Relaxed crystal structures

Lu(SeO3)Cl (Pnma), relaxed in r2SCAN:
{"group": "Pnma", "cell": {"a": 7.217, "b": 6.826, "c": 8.655}, "sites": [["Lu", "4c", 0.1006, 0.25, 0.0395], ["Se", "4c", 0.2103, 0.25, 0.6345], ["Cl", "4c", 0.4314, 0.25, 0.1863], ["O", "4c", 0.2514, 0.25, 0.8247], ["O", "8d", 0.139, 0.5716, 0.0696]]}
